Relaxed structures from a DFT study of one Pd atom on free-standing pristine monolayer 1T-TiS2

They can include metastable forms and reference structures, such as a clean host or a free molecule. Learned potentials proposed many of the starting structures, and made any amorphous part.

A slab (PdS32Ti16), relaxed in r2SCAN+rVV10:
49
Lattice="13.645 0 0 -6.8225 11.8169 0 0 0 17" pbc="T T F"
S 0.847 2.487 6.548
S 4.27 2.5 6.549
S 11.091 2.506 6.549
S 2.553 5.445 6.522
S 9.369 5.446 6.547
S -0.851 5.463 6.523
S 5.976 5.463 6.546
S -2.569 8.41 6.541
S 0.86 8.419 6.518
S 4.268 8.407 6.544
S -0.862 11.364 6.545
S 2.563 11.384 6.544
S 7.669 2.496 6.555
S 7.679 8.428 6.568
S -4.276 11.365 6.575
S 5.976 11.354 6.57
Ti 4.247 4.441 7.934
Ti 0.871 4.505 7.93
Ti 11.066 4.451 7.938
Ti -0.868 7.392 7.926
Ti 2.56 7.452 7.926
Ti 0.842 10.355 7.926
Ti 7.66 10.362 7.911
Ti 2.54 1.51 7.967
Ti 5.979 1.545 7.967
Ti 9.358 1.488 7.965
Ti -0.857 1.575 7.965
Ti 7.692 4.491 7.963
Ti -4.245 7.441 7.956
Ti 5.935 7.375 7.963
Ti -2.516 10.398 7.962
Ti 4.265 10.399 7.958
S 0.847 6.439 9.339
S -0.829 9.393 9.35
S 2.529 9.375 9.348
S 4.261 0.528 9.366
S 7.678 0.533 9.362
S 11.076 0.529 9.364
S 0.857 0.663 9.422
S -0.861 3.507 9.356
S 2.558 3.525 9.356
S 5.955 3.484 9.362
S 9.384 3.503 9.363
S -2.531 6.437 9.351
S 4.245 6.437 9.351
S 7.668 6.436 9.365
S -4.166 9.321 9.409
S 5.869 9.353 9.401
Pd -5.961 10.383 10.482

A slab (PdS32Ti16), relaxed in r2SCAN+rVV10:
49
Lattice="13.645 0 0 -6.8225 11.8169 0 0 0 17" pbc="T T F"
S 0.868 2.467 6.547
S 7.69 2.471 6.546
S 11.089 2.453 6.545
S -0.847 5.412 6.521
S 2.574 5.43 6.545
S 5.968 5.414 6.545
S 9.392 5.431 6.521
S -2.543 8.384 6.519
S 0.866 8.373 6.544
S 7.672 8.376 6.543
S -4.264 11.326 6.545
S -0.838 11.347 6.543
S 4.267 2.463 6.553
S 4.277 8.391 6.571
S 2.575 11.318 6.571
S 5.968 11.331 6.574
Ti 0.845 4.414 7.933
Ti 7.661 4.419 7.933
Ti -2.533 4.466 7.927
Ti -0.843 7.419 7.926
Ti 9.38 7.358 7.926
Ti -2.563 10.328 7.928
Ti 4.259 10.329 7.908
Ti 2.577 1.512 7.963
Ti 5.963 1.453 7.96
Ti 9.389 1.539 7.966
Ti 12.789 1.477 7.963
Ti 4.288 4.452 7.961
Ti 2.538 7.344 7.964
Ti 6 7.404 7.961
Ti -5.92 10.357 7.964
Ti 0.861 10.359 7.958
S -2.555 6.403 9.338
S -0.872 9.341 9.348
S 0.859 0.495 9.363
S 4.277 0.498 9.359
S 7.676 0.495 9.363
S 11.102 0.631 9.419
S 2.556 3.448 9.36
S -0.843 3.49 9.353
S 5.984 3.467 9.359
S 9.384 3.475 9.353
S 0.843 6.402 9.351
S 4.266 6.401 9.364
S 7.713 6.401 9.351
S 2.468 9.319 9.404
S 6.078 9.289 9.412
S -4.23 9.358 9.351
Pd 4.282 10.355 10.48

A slab (PdS32Ti16), relaxed in r2SCAN+rVV10:
49
Lattice="13.645 0 0 -6.8225 11.8169 0 0 0 17" pbc="T T F"
S 4.234 2.449 6.652
S 7.657 2.461 6.653
S -0.881 5.411 6.726
S 2.516 5.426 6.692
S 5.94 5.415 6.654
S 9.379 5.426 6.687
S -2.581 8.375 6.724
S 0.822 8.356 6.726
S -0.873 11.301 6.691
S 0.772 2.444 6.758
S 11.114 2.43 6.754
S 4.225 8.429 6.759
S 7.657 8.416 6.75
S -4.34 11.282 6.759
S 2.57 11.28 6.757
S 5.946 11.323 6.897
Ti 2.575 1.492 8.03
Ti 9.351 1.501 8.037
Ti 5.955 7.362 8.033
Ti 5.932 1.457 8.079
Ti 0.834 4.404 8.123
Ti 7.647 4.404 8.077
Ti 4.233 4.458 8.08
Ti 11.056 4.458 8.115
Ti -0.863 7.392 8.134
Ti 2.519 7.367 8.122
Ti 9.335 7.359 8.114
Ti -2.593 10.316 8.121
Ti 0.816 10.373 8.12
Ti 12.754 1.469 8.306
Ti 4.222 10.316 8.295
Ti 7.643 10.353 8.306
S 4.264 0.514 9.49
S 7.611 0.497 9.495
S 5.947 3.446 9.467
S 2.559 3.458 9.49
S 9.321 3.459 9.49
S -2.596 6.384 9.531
S 0.831 6.403 9.536
S 4.233 6.357 9.495
S 7.651 6.369 9.488
S -0.886 9.355 9.534
S 1.002 0.583 9.637
S 10.874 0.604 9.641
S -0.874 3.488 9.584
S 5.942 9.136 9.637
S -4.251 9.33 9.582
S 2.498 9.335 9.588
Pd 5.929 11.316 10.348

A slab (PdS32Ti16), relaxed in r2SCAN+rVV10:
49
Lattice="13.645 0 0 -6.8225 11.8169 0 0 0 17" pbc="T T F"
Pd 11.123 0.505 6.651
S 0.909 2.483 7.413
S 7.659 2.489 7.418
S 11.11 2.684 7.362
S 4.282 8.33 7.417
S 2.406 11.236 7.364
S 6.176 11.216 7.361
S 4.294 2.466 7.466
S 2.576 5.417 7.466
S 6.003 5.435 7.47
S -0.825 5.463 7.506
S 9.4 5.45 7.513
S -2.54 8.372 7.534
S 0.848 8.362 7.512
S 7.732 8.361 7.512
S -4.204 11.322 7.506
S -0.858 11.305 7.51
Ti -0.814 1.504 8.707
Ti 9.407 1.468 8.696
Ti 4.299 10.355 8.692
Ti 2.589 1.445 8.879
Ti 6.002 1.503 8.879
Ti 4.271 4.424 8.867
Ti 0.89 4.455 8.88
Ti 7.718 4.463 8.887
Ti -4.238 7.413 8.925
Ti -0.829 7.36 8.922
Ti 2.574 7.415 8.88
Ti 5.993 7.362 8.886
Ti -2.524 10.365 8.922
Ti -2.546 4.453 8.966
Ti -5.942 10.314 8.965
Ti 0.833 10.323 8.972
S 11.106 0.495 10.103
S 0.837 0.54 10.243
S 7.748 0.538 10.24
S -0.819 3.391 10.243
S 2.635 9.376 10.243
S 5.939 9.389 10.246
S 4.281 0.518 10.31
S 5.988 3.444 10.276
S 9.396 3.403 10.25
S 2.586 3.462 10.275
S -2.533 6.403 10.347
S 0.892 6.392 10.309
S 4.289 6.409 10.276
S 7.673 6.392 10.314
S -4.25 9.358 10.348
S -0.827 9.37 10.349
